Relaxed structures: amorphous Al47Si31Hf22 oxide

A learned potential made each cell by melting and quenching, and DFT then relaxed it at 0 K.

A cell of the glass, with its volume free (Al16Hf8O62Si11), relaxed in r2SCAN+rVV10:
97
Lattice="10.4707 0 0 0 10.4707 0 0 0 10.4707" pbc="T T T"
Al 0.398 6.141 0.043
Hf 4.076 2.424 0.211
O 7.789 6.64 0.216
O 3.9 7.788 0.152
O 1.604 9.01 0.201
Al 6.513 0.942 0.635
O 1.99 5.843 0.687
O 9.719 10.315 0.815
Al 9.611 1.682 0.911
O 5.339 9.997 1.047
O 3.714 4.192 1.135
O 10.097 7.369 1.214
Hf 3.133 9.737 1.232
O 7.936 1.985 1.396
O 0.54 2.48 1.515
O 5.499 2.107 1.628
O 5.34 6.247 1.576
Si 8.639 6.624 1.552
Al 0.198 9.054 1.629
O 2.921 1.334 1.68
Hf 5.788 8.283 2.04
Al 2.352 4.946 2.189
O 9.084 5.23 2.26
Si 1.722 2.064 2.514
O 1.59 9.708 2.525
O 7.73 7.496 2.564
Al 6.808 2.728 2.66
O 3.895 8.547 2.789
Si 5.315 5.564 3.061
O 2.374 3.399 3.173
O 6.269 4.314 3.184
O 1.071 5.578 3.3
O 9.853 9.162 3.357
O 6.665 9.496 3.403
O 3.668 5.423 3.468
Si 9.984 5.173 3.668
O 1.103 1.336 3.808
O 7.193 1.683 3.98
O 5.46 6.946 3.952
O 9.847 3.644 4.19
Al 0.74 10.04 4.172
Si 6.68 0.257 4.476
Hf 3.486 7.492 4.458
Hf 8.381 8.154 4.455
O 9.367 6.34 4.615
Al 2.974 4.056 4.788
O 5.149 0.462 5.018
Al 0.086 2.303 5.048
O 2.056 9.104 4.981
O 4.247 3.014 5.354
O 10.236 0.617 5.543
O 7.734 10.02 5.49
O 1.619 3.217 5.701
O 3.024 5.629 5.834
O 7.158 7.459 5.9
Si 4.638 1.617 6.03
O 9.741 8.587 6.014
O 4.171 8.297 6.106
Al 9.111 10.214 6.607
Al 2.261 9.1 6.736
O 6.092 5.096 6.796
O 1.49 7.426 6.835
O 3.421 0.957 6.906
O 10.011 2.951 6.928
O 5.853 1.952 7.087
Si 6.761 6.529 7.104
Si 1.06 3.422 7.215
Si 2.294 6.056 7.235
O 8.222 0.978 7.632
O 1.116 4.986 7.582
Hf 9.909 7.451 7.624
Si 4.826 8.579 7.603
O 5.699 9.865 7.709
O 1.362 10.294 7.722
O 8.187 6.327 7.977
O 5.675 7.296 8.089
Si 2.409 0.959 8.214
Al 8.97 2.455 8.239
Hf 5.811 3.714 8.175
O 1.735 2.456 8.291
O 3.322 8.836 8.256
O 9.335 9.224 8.318
Al 6.56 0.705 8.354
O 7.807 3.65 8.649
O 3.136 6.316 8.588
O 4.024 3.8 9.109
O 0.735 7.236 9.163
Al 8.007 5.288 9.533
O 9.676 1.64 9.609
O 5.798 1.845 9.61
Al 2.435 7.885 9.55
Al 9.097 10.367 9.61
O 3.143 0.828 9.665
O 6.12 5.097 9.672
O 9.709 5.017 9.945
O 7.38 10.461 9.876
Hf 4.273 5.688 10.294

A cell of the glass, with its volume free (Al18Hf8O65Si11), relaxed in r2SCAN+rVV10:
102
Lattice="10.7898 0 0 0 10.7898 0 0 0 10.7898" pbc="T T T"
Si 10.722 2.156 0.278
O 5.601 6.294 0.417
O 1.228 9.72 0.626
O 0.461 7.067 0.67
Al 1.999 8.052 0.846
O 10.049 0.844 0.914
O 5.184 3.284 0.92
O 7.471 7.7 1.144
O 10.681 3.453 1.244
Hf 7.616 5.709 1.358
O 3.235 6.742 1.717
Si 4.85 7.038 1.661
O 4.88 8.624 1.718
Al 10.686 10.253 1.706
O 9.709 8.795 1.823
O 4.421 0.571 1.866
Si 8.077 8.798 2.125
O 7.647 10.343 2.06
O 9.293 6.173 2.371
Hf 4.734 2.335 2.53
Al 10.675 7.293 2.519
O 1.538 8.191 2.64
O 8.088 4.133 2.711
O 5.776 6.28 2.834
Al 4.552 9.929 2.778
Hf 10.193 4.259 2.968
O 0.831 5.703 3.119
O 6.591 1.82 3.309
Al 2.346 6.572 3.382
O 0.277 10.661 3.361
O 2.961 2.489 3.454
Al 7.207 0.205 3.593
O 7.763 8.366 3.668
Al 7.186 3.337 3.951
O 5.574 4.004 4.019
O 3.6 5.651 4.145
O 3.302 9.697 4.055
O 5.754 10.158 4.125
O 10.333 2.688 4.167
Si 5.159 5.551 4.219
O 10.436 8.066 4.211
Al 10.504 0.989 4.624
Hf 1.326 9.29 4.567
Al 8.858 7.629 4.736
O 8.526 0.666 4.826
Si 2.84 2.005 4.976
O 2.062 7.432 4.965
O 8.99 5.894 5.162
O 1.513 1.044 5.304
O 4.112 1.131 5.444
Al 4.469 10.198 5.371
O 5.865 6.253 5.518
O 7.774 3.129 5.558
O 2.566 3.368 5.84
O 10.661 10.347 6.045
Si 7.957 1.638 6.063
O 0.684 5.199 6.446
Al 1.424 6.845 6.415
O 8.303 8.103 6.43
O 4.98 8.922 6.562
O 6.643 0.96 6.708
O 2.386 9.56 6.706
Si 1.509 3.849 6.916
Hf 6.376 7.467 6.936
O 10.738 7.678 6.944
Al 1.369 0.262 7.012
Hf 9.487 6.048 6.985
O 9.031 1.576 7.299
O 0.427 2.702 7.31
O 2.649 6.898 7.632
O 2.661 1.274 7.747
Hf 9.644 9.39 7.758
O 9.15 4.196 8.016
Si 9.827 2.707 8.14
O 7.657 6.174 8.055
Hf 3.53 8.671 8.196
Si 6.69 0.485 8.295
O 2.262 4.273 8.277
O 7.787 10.069 8.323
O 0.414 10.567 8.537
O 5.109 10.745 8.451
O 5.131 7.294 8.577
Si 3.76 0.831 8.817
O 5.284 4.299 9.013
O 0.338 6.052 9.084
Al 2.094 6.154 9.175
O 6.845 1.718 9.313
Al 3.573 3.758 9.307
Al 8.149 4.982 9.278
O 9.784 8.281 9.405
O 3.014 10.32 9.509
O 4.156 2.147 9.647
O 9.865 2.493 9.704
Al 4.941 5.914 9.673
O 2.573 7.799 9.926
Al 1.369 0.003 10.045
O 3.314 5.319 10.131
Al 6.022 3.021 10.181
Si 10.282 6.942 10.162
O 1.397 1.693 10.522
O 8.992 5.987 10.477
O 7.343 4.207 10.575

A cell of the glass, with its volume free (Al16Hf8O62Si11), relaxed in r2SCAN+rVV10:
97
Lattice="10.6069 0 0 0 10.6069 0 0 0 10.6069" pbc="T T T"
O 2.587 9.126 0.041
Si 0.271 2.456 0.136
O 5.176 8.944 0.076
O 1.835 2.146 0.38
O 7.165 3.244 0.789
O 8.806 5.968 0.797
O 4.337 3.044 0.917
O 10.107 3.379 1.171
Hf 4 7.589 1.155
O 10.249 8.336 1.243
O 7.757 9.295 1.27
O 3.613 5.529 1.44
Al 2.816 2.474 1.731
Si 5.778 3.027 1.7
Al 1.66 5.469 1.693
O 2.009 7.331 1.741
Al 8.6 3.27 1.998
Si 8.995 8.843 2.15
Si 9.319 6.044 2.279
O 5.956 1.658 2.484
O 2.22 3.93 2.522
O 5.449 7.086 2.538
O 0.243 5.923 2.711
O 5.747 4.293 2.768
O 0.882 1.211 2.905
O 3.457 1.212 2.881
O 8.398 4.818 2.92
O 8.496 7.37 2.864
O 8.612 1.97 3.041
O 2.194 9.467 3.154
O 9.548 9.834 3.273
Si 2.126 0.413 3.501
Al 9.846 0.938 3.523
Hf 3.818 4.905 3.531
Hf 6.785 6.028 3.565
Al 5.075 1.018 3.8
Hf 1.457 7.787 3.916
O 2.771 6.396 4.044
O 5.408 10.165 4.673
O 10.364 7.52 4.902
O 3.131 3.756 5.019
O 5.354 5.546 4.965
O 2.382 0.619 5.074
O 5.164 2.134 5.218
O 7.952 6.327 5.162
O 10.052 1.117 5.298
O 7.885 10.021 5.623
Si 9.323 6.747 5.849
O 2.386 8.448 5.765
Si 3.926 2.868 6.042
Si 6.333 9.96 5.973
O 8.043 2.94 6.231
Al 9.427 10.374 6.237
Al 9.645 2.405 6.488
Si 5.24 5.486 6.61
Al 6.485 2.496 6.677
O 0.249 9.468 6.738
Hf 2.139 10.296 6.744
O 10.179 5.761 6.794
O 0.458 3.29 6.942
O 5.098 3.806 6.893
O 6.008 8.679 6.883
O 6.098 0.681 7.039
O 3.119 1.973 7.115
O 3.904 6.207 7.069
O 8.819 7.856 7.069
Al 2.948 7.607 7.252
O 6.537 5.979 7.362
Al 7.104 7.581 7.636
O 9.401 0.84 7.744
Al 10.455 8.085 7.917
O 3.387 9.223 7.982
Al 1.69 2.632 8.055
O 1.47 7.251 8.18
O 1.287 0.834 8.36
O 2.435 4.233 8.547
Hf 0.434 5.092 8.497
O 6.653 2.36 8.618
Si 6.125 0.798 8.735
Si 10.41 0.344 8.969
O 8.458 4.687 9.106
O 10.042 6.869 9.242
O 10.508 9.342 9.236
O 4.652 0.639 9.331
O 0.299 3.198 9.305
O 7.179 10.373 9.315
O 7.366 7.616 9.416
Al 7.063 3.786 9.616
Al 3.903 9.689 9.638
O 5.582 4.665 9.696
Al 8.489 6.286 9.79
O 3.771 6.84 9.92
Hf 3.719 4.891 10.035
O 10.102 1.047 10.392
Al 6.914 9.055 10.419
O 1.277 5.633 10.547
Hf 1.028 7.828 10.544

A cell of the glass, with its volume free (Al18Hf8O65Si11), relaxed in r2SCAN+rVV10:
102
Lattice="10.5943 0 0 0 10.5943 0 0 0 10.5943" pbc="T T T"
O 3.735 5.599 0.141
O 7.91 7.865 0.157
O 4.914 0.951 0.262
Si 2.184 6.188 0.28
O 2.768 7.717 0.497
Al 4.592 7.26 0.641
O 0.359 9.025 0.568
Hf 6.501 2.284 0.858
O 2.636 10.415 1.019
Al 7.621 6.091 1.065
Al 1.27 3.889 1.437
Al 1.441 1.005 1.52
O 7.736 4.22 1.506
O 10.239 3.394 1.593
O 1.244 5.722 1.594
Hf 9.404 8.68 1.595
Al 4.392 10.485 1.619
O 9.195 6.546 1.735
O 4.814 8.756 1.697
O 5.933 6.472 1.802
O 2.254 2.591 2.038
O 5.093 3.346 2.027
O 8.855 10.575 2.022
O 6.289 0.613 2.143
Si 8.983 3.747 2.512
O 7.373 8.773 2.846
Al 3.788 2.568 2.929
Al 10.583 6.341 2.883
Si 7.508 10.42 2.875
O 0.699 0.592 3.027
O 3.838 0.783 3.059
Al 5.748 8.156 3.109
O 3.275 5.042 3.335
Hf 5.343 5.027 3.314
O 10.51 8.107 3.268
O 8.384 2.575 3.436
O 9.613 4.901 3.559
O 5.093 6.925 4.177
O 6.996 4.964 4.293
O 1.197 6.373 4.251
O 7.521 0.295 4.449
O 4.502 3.169 4.441
O 5.215 9.392 4.356
Si 0.711 0.644 4.594
Al 3.672 10.436 4.566
Si 2.419 5.372 4.697
O 2.774 8.829 4.739
Al 1.033 8.155 4.791
Al 8.554 5.099 4.99
O 1.739 3.955 5.139
O 2.243 0.94 5.194
O 0.273 9.819 5.288
O 10.435 1.723 5.446
Hf 8.302 1.974 5.396
Al 4.082 7.706 5.444
O 4.77 0.82 5.643
Si 4.992 2.436 5.802
O 3.237 6.19 5.815
O 9.017 6.462 5.89
O 7.597 8.57 5.894
O 6.537 2.718 5.984
Hf 6.326 10.031 6.03
O 9.022 3.794 6.093
Hf 1.918 2.611 6.527
O 0.928 7.849 6.566
Si 8.337 7.538 6.841
O 4.842 8.643 6.832
O 7.805 0.624 6.949
O 3.891 2.855 6.922
Hf 0.221 9.77 7.382
Al 9.086 4.193 7.776
O 9.458 8.254 7.844
O 1.058 1.108 7.865
O 1.968 4.112 7.885
O 7.351 6.879 7.956
Al 0.435 7.202 8.148
O 5.035 5.087 8.229
O 10.103 5.557 8.199
O 5.398 0.403 8.28
O 7.555 3.922 8.386
Al 5.026 9.125 8.523
Al 7.683 0.332 8.725
O 6.965 9.233 8.737
O 9.549 0.303 8.776
O 10.198 3.081 8.772
O 1.232 8.861 8.787
Al 0.743 4.581 9.031
Si 0.032 1.5 9.142
Hf 3.643 3.966 9.127
Si 6.33 4.627 9.068
O 3.266 2.009 9.246
Si 4.23 0.762 9.384
Si 7.023 7.613 9.404
O 3.561 9.828 9.35
O 1.337 6.316 9.472
O 5.345 7.76 9.681
O 5.572 3.469 9.998
O 6.905 5.825 10.044
O 7.527 1.424 10.065
O 1.795 4.119 10.383
Al 1.977 9.215 10.427
O 0.641 1.378 10.593
